Relaxed structures: In0.1875Al0.5625Ga0.25N/Al0.1875Ga0.8125N on GaN(0001)

Each layer is strained to the substrate's lattice, and an alloy is one quasirandom cell.

A superlattice of the two layers (Al19Ga24In5N48), relaxed in r2SCAN:
96
Lattice="6.364 0 0 -3.182 5.5114 0 0 0 30.9914" pbc="T T T"
N 3.091 3.583 0.54
N 0.109 3.585 0.585
N 4.78 0.957 0.679
N 1.6 1.068 0.663
Al 0.003 1.86 1.255
Al 3.196 1.865 1.257
In -1.587 4.572 1.279
Ga 1.603 4.575 1.274
N -0.083 1.956 3.142
N 3.284 1.952 3.161
N 1.595 4.547 3.265
N -1.576 4.451 3.393
Ga 4.796 0.929 3.831
In 1.589 0.953 3.908
Al 0.012 3.664 3.921
Al 3.186 3.684 3.901
N 4.878 0.822 5.792
N 3.142 3.786 5.794
N 0.044 3.68 5.859
N 1.505 0.866 6.007
Ga -1.6 4.563 6.544
Al 1.604 4.594 6.486
Ga -0.021 1.833 6.558
In 3.232 1.846 6.572
N 1.587 4.602 8.42
N -0.028 1.831 8.522
N -1.603 4.579 8.545
N 3.186 1.829 8.681
Al 1.568 0.927 9.12
Al 4.776 0.897 9.139
Al 0.016 3.669 9.061
Al 3.147 3.681 9.106
N 0.1 3.591 10.932
N 4.774 0.938 11.039
N 1.571 1.05 11.013
N 3.067 3.609 10.965
Al -0.013 1.856 11.623
Al 3.176 1.855 11.597
In -1.591 4.57 11.679
Ga 1.578 4.582 11.687
N -0.102 1.949 13.515
N 3.267 1.944 13.497
N 1.579 4.556 13.678
N -1.597 4.462 13.792
Ga 4.761 0.949 14.236
In 1.586 0.973 14.297
Al -0.006 3.657 14.291
Al 3.172 3.654 14.277
N 4.765 0.958 16.233
N 0.006 3.609 16.193
N 3.163 3.605 16.179
N 1.588 0.952 16.419
Ga -1.601 4.551 16.848
Ga 1.589 4.579 16.831
Al -0.018 1.835 16.877
Al 3.189 1.839 16.886
N -0.018 1.84 18.757
N 3.191 1.881 18.775
N -1.63 4.555 18.806
N 1.623 4.568 18.795
Ga 1.587 0.918 19.377
Ga 4.768 0.915 19.413
Ga -0.003 3.669 19.416
Al 3.178 3.667 19.412
N 1.59 0.918 21.339
N 3.179 3.673 21.308
N 4.772 0.916 21.361
N 0.001 3.673 21.365
Ga 0.003 1.833 21.988
Ga 3.178 1.841 21.975
Ga -1.598 4.593 21.977
Ga 1.597 4.589 21.989
N 0.004 1.838 23.94
N 3.182 1.841 23.928
N -1.591 4.598 23.936
N 1.595 4.596 23.946
Ga 1.596 0.923 24.58
Ga 4.773 0.926 24.573
Ga -0.001 3.677 24.573
Ga 3.187 3.674 24.574
N 1.598 0.962 26.545
N 4.775 0.967 26.533
N 0.001 3.643 26.531
N 3.19 3.639 26.524
Al 0.003 1.837 27.117
Al 3.189 1.84 27.128
Ga 1.599 4.605 27.123
Ga -1.59 4.602 27.153
N 0.002 1.832 29.002
N 3.194 1.876 29.021
N -1.62 4.586 29.118
N 1.635 4.592 29.067
Ga 4.779 0.93 29.692
Ga 1.6 0.955 29.689
Ga 0.027 3.666 29.654
Al 3.17 3.663 29.661

A superlattice of the two layers (Al16Ga27In5N48), relaxed in r2SCAN:
96
Lattice="6.364 0 0 -3.182 5.5114 0 0 0 30.9914" pbc="T T T"
N -0.087 1.946 0.623
N 3.286 1.94 0.647
N -1.578 4.441 0.635
N 1.594 4.546 0.677
In 1.587 0.909 1.291
Ga 4.797 0.915 1.272
Al -0.001 3.677 1.296
Al 3.198 3.696 1.277
N 4.88 0.827 3.212
N 0.038 3.7 3.236
N 3.161 3.812 3.169
N 1.51 0.869 3.388
Ga -0.013 1.845 3.934
In 3.229 1.867 3.942
Ga -1.593 4.577 3.946
Al 1.61 4.599 3.872
N 1.598 4.6 5.8
N -0.016 1.835 5.897
N -1.595 4.584 5.933
N 3.194 1.833 6.053
Al 0.027 3.669 6.435
Al 1.579 0.934 6.502
Al 4.784 0.901 6.511
Al 3.156 3.68 6.487
N 0.111 3.59 8.297
N 3.079 3.608 8.342
N 4.784 0.943 8.412
N 1.584 1.055 8.394
Al -0.002 1.862 8.995
Al 3.188 1.858 8.983
In -1.575 4.57 9.042
Ga 1.585 4.581 9.047
N 3.279 1.948 10.893
N -0.091 1.96 10.883
N 1.582 4.55 11.021
N -1.579 4.453 11.147
Ga 4.788 0.934 11.581
In 1.584 0.96 11.649
Al 3.178 3.679 11.635
Al 0.007 3.664 11.672
N 4.867 0.822 13.546
N 3.133 3.78 13.521
N 0.042 3.678 13.598
N 1.503 0.865 13.744
Al 1.602 4.586 14.224
Ga -0.022 1.835 14.291
In 3.221 1.852 14.326
Ga -1.608 4.556 14.26
N -0.026 1.833 16.241
N -1.642 4.546 16.24
N 1.622 4.565 16.161
N 3.174 1.872 16.435
Ga 1.56 0.893 16.884
Ga 4.775 0.887 16.903
Ga -0.002 3.676 16.853
Al 3.162 3.687 16.897
N 1.57 0.908 18.832
N 4.772 0.904 18.844
N -0.005 3.676 18.814
N 3.165 3.692 18.789
Ga 3.169 1.842 19.424
Ga -0.009 1.837 19.461
Ga -1.604 4.587 19.457
Ga 1.583 4.587 19.474
N -0.007 1.838 21.408
N 3.175 1.837 21.383
N -1.597 4.593 21.409
N 1.584 4.593 21.42
Ga 1.589 0.923 22.038
Ga 4.762 0.926 22.041
Ga -0.008 3.672 22.044
Ga 3.178 3.667 22.033
N 1.593 0.96 24
N 4.769 0.961 24.003
N -0.003 3.635 23.991
N 3.182 3.631 23.977
Al 0.001 1.833 24.58
Al 3.18 1.838 24.591
Ga -1.596 4.596 24.591
Ga 1.595 4.594 24.584
N 0.006 1.833 26.466
N 3.183 1.878 26.486
N -1.624 4.578 26.538
N 1.632 4.575 26.527
Ga 1.597 0.925 27.138
Ga 4.775 0.921 27.117
Ga 0.007 3.672 27.113
Al 3.183 3.67 27.119
N 0.013 3.679 29.048
N 3.183 3.676 29.006
N 1.6 0.92 29.104
N 4.778 0.912 29.065
Ga -0.01 1.856 29.687
Ga 3.207 1.859 29.694
Ga -1.587 4.565 29.685
Ga 1.601 4.583 29.698
